Relaxed structures from a DFT study of the reaction GaCH3(g) → GaCH3* (adsorption of a growth species) on H-covered GaN(0001)-2×2 with N adatoms

They can include metastable forms and reference structures, such as a clean host or a free molecule. Learned potentials proposed many of the starting structures, and made any amorphous part.

A slab (B3CF9Ga49H18N51), relaxed in r2SCAN+rVV10 with the first 45 atoms held:
131
Lattice="11.0051 0 0 -5.5026 9.5307 0 0 0 27.5" pbc="T T F"
F 3.091 1.156 6
F 8.459 2.099 6
F -0.544 3.099 6
F -2.412 4.332 6
F 2.956 5.276 6
F 4.958 6.276 6
F 3.091 7.509 6
F -2.546 8.453 6
F -0.544 9.453 6
B 3.668 0 6.457
B -1.834 3.177 6.457
B 3.668 6.354 6.457
H 9.171 0 6.987
H 0.917 1.588 6.987
H 6.42 1.588 6.987
H 3.668 3.177 6.987
H 0.917 4.765 6.987
H 6.42 4.765 6.987
H -1.834 6.354 6.987
H -4.585 7.942 6.987
H 0.917 7.942 6.987
N 3.668 0 7.997
N 9.171 0 7.997
N 0.917 1.588 7.997
N 6.42 1.588 7.997
N -1.834 3.177 7.997
N 3.668 3.177 7.997
N 0.917 4.765 7.997
N 6.42 4.765 7.997
N -1.834 6.354 7.997
N 3.668 6.354 7.997
N -4.585 7.942 7.997
N 0.917 7.942 7.997
Ga 1.834 0 8.635
Ga 7.337 0 8.635
Ga -0.917 1.588 8.635
Ga 4.586 1.588 8.635
Ga 1.834 3.177 8.635
Ga 7.337 3.177 8.635
Ga -0.917 4.765 8.635
Ga 4.585 4.765 8.635
Ga -3.668 6.354 8.635
Ga 1.834 6.354 8.635
Ga -0.917 7.942 8.635
Ga 4.585 7.942 8.635
N 7.342 0.001 10.575
N 4.585 1.595 10.572
N 10.09 1.579 10.581
N 1.836 3.189 10.573
N 7.333 3.162 10.573
N -0.912 4.771 10.574
N 4.574 4.759 10.583
N 1.83 6.34 10.581
N -3.665 6.368 10.565
N -0.915 7.94 10.581
N 4.585 7.947 10.572
N -3.67 9.529 10.584
Ga 3.676 0.009 11.225
Ga 0.923 1.598 11.214
Ga 6.403 1.582 11.234
Ga -1.828 3.182 11.211
Ga 3.667 3.163 11.244
Ga 6.422 4.764 11.176
Ga -1.826 6.349 11.228
Ga 3.666 6.367 11.227
Ga 0.923 7.93 11.214
Ga 6.404 7.95 11.234
Ga 3.678 9.521 11.242
Ga 0.905 4.766 11.259
N 0.933 1.615 13.135
N 6.433 4.767 13.081
N 0.933 7.92 13.135
N 3.686 0.018 13.186
N 6.391 1.572 13.183
N -1.828 3.184 13.159
N 3.671 3.153 13.199
N 0.885 4.765 13.217
N -1.83 6.348 13.169
N 3.673 6.379 13.19
N 6.391 7.957 13.183
N 3.684 9.514 13.195
Ga 7.324 3.184 13.745
Ga 4.617 4.767 13.731
Ga 7.322 6.348 13.75
Ga 1.83 0.026 13.778
Ga -0.891 1.595 13.777
Ga 1.832 6.346 13.846
Ga -0.891 7.94 13.777
Ga 1.828 9.506 13.783
Ga 4.585 1.585 13.925
Ga 1.83 3.186 13.852
Ga -0.958 4.764 13.901
Ga 4.585 7.944 13.927
N 7.293 3.188 15.641
N 4.667 4.766 15.611
N 7.292 6.343 15.646
N 1.825 0.058 15.681
N -0.851 1.598 15.685
N -0.851 7.936 15.686
N 1.824 9.474 15.686
N 1.833 3.213 15.787
N 1.835 6.319 15.782
N -1.051 4.766 15.957
N 4.591 1.586 16.113
N 4.592 7.947 16.111
Ga 9.1 0.149 16.446
Ga 0.942 1.609 16.44
Ga 6.58 1.573 16.436
Ga 9.057 3.028 16.403
Ga 3.658 3.35 16.448
Ga 6.444 4.765 16.365
Ga 3.658 6.183 16.446
Ga -1.948 6.505 16.402
Ga 0.942 7.92 16.44
Ga -4.425 7.961 16.435
Ga -1.905 9.385 16.447
Ga 0.825 4.767 16.527
N 8.247 1.6 17.647
N -2.758 7.935 17.648
H 6.479 4.762 17.944
H 0.937 1.572 18.023
N 3.438 4.769 17.971
H 0.941 7.948 18.023
H 4.237 4.771 18.603
H 8.253 1.619 18.663
H -2.752 7.918 18.664
Ga 1.675 4.782 18.777
C 1.708 4.772 20.733
H 1.763 3.735 21.074
H 2.589 5.298 21.106
H 0.814 5.221 21.162

A slab (B3CF9Ga49H18N51), relaxed in r2SCAN+rVV10 with the first 45 atoms held:
131
Lattice="11.0051 0 0 -5.5026 9.5307 0 0 0 27.5" pbc="T T F"
F 3.091 1.156 6
F 8.459 2.099 6
F -0.544 3.099 6
F -2.412 4.332 6
F 2.956 5.276 6
F 4.958 6.276 6
F 3.091 7.509 6
F -2.546 8.453 6
F -0.544 9.453 6
B 3.668 0 6.457
B -1.834 3.177 6.457
B 3.668 6.354 6.457
H 9.171 0 6.987
H 0.917 1.588 6.987
H 6.42 1.588 6.987
H 3.668 3.177 6.987
H 0.917 4.765 6.987
H 6.42 4.765 6.987
H -1.834 6.354 6.987
H -4.585 7.942 6.987
H 0.917 7.942 6.987
N 3.668 0 7.997
N 9.171 0 7.997
N 0.917 1.588 7.997
N 6.42 1.588 7.997
N -1.834 3.177 7.997
N 3.668 3.177 7.997
N 0.917 4.765 7.997
N 6.42 4.765 7.997
N -1.834 6.354 7.997
N 3.668 6.354 7.997
N -4.585 7.942 7.997
N 0.917 7.942 7.997
Ga 1.834 0 8.635
Ga 7.337 0 8.635
Ga -0.917 1.588 8.635
Ga 4.586 1.588 8.635
Ga 1.834 3.177 8.635
Ga 7.337 3.177 8.635
Ga -0.917 4.765 8.635
Ga 4.585 4.765 8.635
Ga -3.668 6.354 8.635
Ga 1.834 6.354 8.635
Ga -0.917 7.942 8.635
Ga 4.585 7.942 8.635
N 7.334 0.003 10.572
N 4.589 1.597 10.572
N 10.077 1.587 10.573
N 1.841 3.189 10.574
N 7.328 3.172 10.584
N -0.912 4.773 10.572
N 4.577 4.764 10.581
N 1.837 6.345 10.581
N -3.665 6.353 10.572
N -0.917 7.932 10.584
N 4.587 7.946 10.574
N -3.665 9.52 10.573
Ga 3.682 0.009 11.217
Ga 0.915 1.585 11.176
Ga 6.407 1.587 11.242
Ga -1.833 3.193 11.217
Ga 3.683 3.172 11.244
Ga 0.906 4.775 11.244
Ga 6.407 4.764 11.214
Ga -1.829 6.342 11.242
Ga 3.673 6.363 11.243
Ga 0.922 7.93 11.214
Ga 6.411 7.94 11.228
Ga 3.671 9.522 11.227
N 0.912 1.58 13.08
N 6.392 4.766 13.135
N 0.932 7.918 13.135
N 3.697 0.019 13.174
N 6.397 1.582 13.195
N -1.832 3.211 13.174
N 3.687 3.162 13.199
N 0.895 4.774 13.199
N -1.829 6.331 13.196
N 3.685 6.383 13.208
N 6.412 7.94 13.169
N 3.67 9.523 13.169
Ga 1.838 0.017 13.745
Ga -0.905 1.6 13.745
Ga 1.818 3.15 13.737
Ga 7.32 3.195 13.778
Ga 4.579 4.775 13.845
Ga 7.32 6.333 13.783
Ga 1.846 6.353 13.848
Ga -0.892 7.937 13.778
Ga 1.825 9.505 13.783
Ga 4.587 1.586 13.926
Ga -0.919 4.765 13.928
Ga 4.605 7.976 13.901
N 1.849 0.045 15.641
N -0.885 1.624 15.641
N 1.793 3.106 15.615
N 7.294 3.216 15.682
N 7.297 6.301 15.691
N -0.863 7.924 15.682
N 1.808 9.471 15.69
N 4.555 4.784 15.782
N 1.867 6.338 15.785
N 4.653 8.06 15.957
N 4.586 1.582 16.112
N -0.922 4.763 16.112
Ga 9.099 0.176 16.402
Ga 0.905 1.567 16.365
Ga 6.584 1.579 16.446
Ga 9.077 3.048 16.436
Ga 3.526 3.273 16.446
Ga 1.073 4.691 16.45
Ga 6.387 4.754 16.44
Ga -1.925 6.491 16.446
Ga 0.923 7.91 16.441
Ga -4.398 7.968 16.403
Ga -1.899 9.385 16.436
Ga 3.715 6.434 16.528
N 8.268 1.593 17.648
N -2.755 7.956 17.648
H 0.885 1.533 17.944
N 2.41 4.173 17.972
H 6.409 4.735 18.024
H 0.892 7.927 18.024
H 2.013 3.479 18.606
H 8.281 1.581 18.664
H -2.774 7.961 18.664
Ga 3.314 5.686 18.779
C 3.317 5.638 20.735
H 3.363 4.607 21.09
H 2.386 6.081 21.098
H 4.147 6.201 21.16

A slab (B3CF9Ga49H18N51), relaxed in r2SCAN+rVV10 with the first 45 atoms held:
131
Lattice="11.0051 0 0 -5.5026 9.5307 0 0 0 27.5" pbc="T T F"
F 3.091 1.156 6
F 8.459 2.099 6
F -0.544 3.099 6
F -2.412 4.332 6
F 2.956 5.276 6
F 4.958 6.276 6
F 3.091 7.509 6
F -2.546 8.453 6
F -0.544 9.453 6
B 3.668 0 6.457
B -1.834 3.177 6.457
B 3.668 6.354 6.457
H 9.171 0 6.987
H 0.917 1.588 6.987
H 6.42 1.588 6.987
H 3.668 3.177 6.987
H 0.917 4.765 6.987
H 6.42 4.765 6.987
H -1.834 6.354 6.987
H -4.585 7.942 6.987
H 0.917 7.942 6.987
N 3.668 0 7.997
N 9.171 0 7.997
N 0.917 1.588 7.997
N 6.42 1.588 7.997
N -1.834 3.177 7.997
N 3.668 3.177 7.997
N 0.917 4.765 7.997
N 6.42 4.765 7.997
N -1.834 6.354 7.997
N 3.668 6.354 7.997
N -4.585 7.942 7.997
N 0.917 7.942 7.997
Ga 1.834 0 8.635
Ga 7.337 0 8.635
Ga -0.917 1.588 8.635
Ga 4.586 1.588 8.635
Ga 1.834 3.177 8.635
Ga 7.337 3.177 8.635
Ga -0.917 4.765 8.635
Ga 4.585 4.765 8.635
Ga -3.668 6.354 8.635
Ga 1.834 6.354 8.635
Ga -0.917 7.942 8.635
Ga 4.585 7.942 8.635
N 1.831 0 10.581
N 7.346 0.008 10.573
N 4.591 1.592 10.572
N 10.079 1.578 10.581
N 1.832 3.182 10.576
N 7.337 3.164 10.583
N -0.913 4.768 10.573
N 4.575 4.755 10.573
N -3.658 6.364 10.565
N 1.825 6.35 10.581
N -0.917 7.94 10.584
N 4.587 7.95 10.574
Ga 3.672 0.011 11.225
Ga 0.904 1.587 11.214
Ga 6.408 1.581 11.244
Ga -1.822 3.182 11.228
Ga 3.671 3.16 11.233
Ga 0.904 4.769 11.242
Ga 6.418 4.767 11.176
Ga -1.819 6.344 11.234
Ga 3.669 6.362 11.211
Ga 6.411 7.946 11.228
Ga 0.922 7.952 11.213
Ga 3.675 9.521 11.259
N 0.889 1.591 13.135
N 6.415 4.778 13.08
N 0.932 7.969 13.134
N 3.675 0.024 13.186
N 6.397 1.579 13.198
N 3.669 3.144 13.182
N -1.814 3.193 13.19
N 0.894 4.771 13.196
N -1.807 6.336 13.183
N 3.672 6.362 13.159
N 6.412 7.943 13.168
N 3.684 9.502 13.217
Ga 7.323 3.205 13.731
Ga 4.598 4.758 13.744
Ga 7.339 6.338 13.75
Ga 1.819 0.022 13.777
Ga 10.082 1.582 13.847
Ga 1.815 3.159 13.783
Ga 1.827 6.38 13.777
Ga -0.892 7.952 13.778
Ga 7.347 0.001 13.851
Ga 4.582 1.587 13.925
Ga -0.916 4.766 13.928
Ga 4.605 7.907 13.9
N 7.297 3.248 15.611
N 4.617 4.733 15.641
N 7.35 6.31 15.646
N 1.796 0.054 15.685
N 1.79 3.14 15.686
N 1.809 6.416 15.686
N -0.862 7.963 15.681
N 7.368 0.019 15.785
N 10.058 1.571 15.784
N 4.653 7.827 15.957
N 4.579 1.592 16.111
N -0.916 4.773 16.111
Ga 0.886 1.599 16.441
Ga 6.573 1.666 16.445
Ga 9.028 3.081 16.449
Ga 3.574 3.308 16.435
Ga 1.081 4.778 16.446
Ga 6.407 4.787 16.365
Ga 3.596 6.181 16.403
Ga -1.898 6.502 16.435
Ga -4.397 7.92 16.402
Ga 0.923 7.975 16.439
Ga -1.925 9.396 16.446
Ga 3.715 9.452 16.528
N 2.765 4.766 17.648
N -2.754 7.933 17.648
H 6.387 4.815 17.944
H 0.917 1.611 18.023
N 7.913 2.185 17.971
H 0.897 7.959 18.023
H 7.512 2.876 18.603
H 2.779 4.78 18.663
H -2.771 7.929 18.664
Ga 8.772 0.646 18.777
C 8.729 0.669 20.734
H 7.806 1.134 21.086
H 9.569 1.266 21.097
H 3.311 9.201 21.161

A slab (B3CF9Ga49H18N51), relaxed in r2SCAN+rVV10 with the first 45 atoms held:
131
Lattice="11.0051 0 0 -5.5026 9.5307 0 0 0 27.5" pbc="T T F"
F 3.091 1.156 6
F 8.459 2.099 6
F -0.544 3.099 6
F -2.412 4.332 6
F 2.956 5.276 6
F 4.958 6.276 6
F 3.091 7.509 6
F -2.546 8.453 6
F -0.544 9.453 6
B 3.668 0 6.457
B -1.834 3.177 6.457
B 3.668 6.354 6.457
H 9.171 0 6.987
H 0.917 1.588 6.987
H 6.42 1.588 6.987
H 3.668 3.177 6.987
H 0.917 4.765 6.987
H 6.42 4.765 6.987
H -1.834 6.354 6.987
H -4.585 7.942 6.987
H 0.917 7.942 6.987
N 3.668 0 7.997
N 9.171 0 7.997
N 0.917 1.588 7.997
N 6.42 1.588 7.997
N -1.834 3.177 7.997
N 3.668 3.177 7.997
N 0.917 4.765 7.997
N 6.42 4.765 7.997
N -1.834 6.354 7.997
N 3.668 6.354 7.997
N -4.585 7.942 7.997
N 0.917 7.942 7.997
Ga 1.834 0 8.635
Ga 7.337 0 8.635
Ga -0.917 1.588 8.635
Ga 4.586 1.588 8.635
Ga 1.834 3.177 8.635
Ga 7.337 3.177 8.635
Ga -0.917 4.765 8.635
Ga 4.585 4.765 8.635
Ga -3.668 6.354 8.635
Ga 1.834 6.354 8.635
Ga -0.917 7.942 8.635
Ga 4.585 7.942 8.635
N 7.342 0.002 10.568
N 4.585 1.599 10.571
N 10.09 1.583 10.578
N 1.843 3.19 10.579
N 7.328 3.172 10.575
N -0.906 4.771 10.578
N 4.573 4.759 10.582
N 1.835 6.338 10.587
N -3.671 6.359 10.568
N -0.918 7.936 10.576
N 4.587 7.943 10.572
N -3.672 9.528 10.578
Ga 3.675 0.01 11.216
Ga 0.924 1.597 11.206
Ga 6.406 1.585 11.229
Ga -1.834 3.183 11.205
Ga 6.405 4.764 11.205
Ga -1.834 6.346 11.222
Ga 3.677 6.361 11.241
Ga 0.922 7.933 11.198
Ga 6.406 7.948 11.234
Ga 3.68 9.52 11.232
Ga 3.678 3.169 11.26
Ga 0.912 4.764 11.263
N 0.935 1.612 13.126
N 6.393 4.767 13.119
N 0.928 7.929 13.114
N 3.686 0.011 13.163
N 6.401 1.575 13.167
N -1.839 3.19 13.156
N 3.689 3.152 13.217
N 0.898 4.761 13.247
N -1.843 6.339 13.166
N 3.687 6.38 13.205
N 6.4 7.953 13.176
N 3.69 9.52 13.173
Ga 1.837 0.021 13.766
Ga -0.893 1.599 13.763
Ga 1.861 3.152 13.844
Ga 7.31 3.188 13.755
Ga 7.306 6.34 13.769
Ga 1.851 6.384 13.814
Ga -0.897 7.937 13.759
Ga 1.836 9.511 13.762
Ga 4.601 1.562 13.929
Ga -0.971 4.764 13.86
Ga 4.587 4.767 13.856
Ga 4.599 7.964 13.931
N 7.289 3.203 15.65
N 1.834 0.069 15.665
N -0.858 1.625 15.661
N 7.285 6.323 15.668
N -0.864 7.908 15.655
N 1.84 9.463 15.658
N 1.863 3.177 15.811
N 4.581 4.771 15.764
N 1.843 6.37 15.763
N 4.632 1.507 15.99
N -1.004 4.766 16.033
N 4.623 8.013 16.015
Ga 0.915 4.775 16.138
Ga 9.112 0.159 16.412
Ga 6.591 1.556 16.404
Ga 9.049 3.024 16.417
Ga 6.406 4.759 16.422
Ga -1.953 6.509 16.421
Ga 0.913 7.949 16.439
Ga -4.417 7.973 16.42
Ga -1.893 9.373 16.41
Ga 0.917 1.588 16.45
Ga 3.679 6.33 16.541
Ga 3.718 3.182 16.624
N 8.249 1.583 17.631
N -2.749 7.952 17.635
H 0.853 1.512 18.018
H 6.552 4.706 17.992
H 0.849 8.038 18.004
N 3.478 5.904 18.348
H 8.246 1.585 18.647
H -2.748 7.954 18.651
Ga 3.77 4.15 18.863
H 3.351 6.628 19.045
C 3.968 3.758 20.771
H 3.55 2.788 21.039
H 5.033 3.742 21.012
H 3.496 4.531 21.381
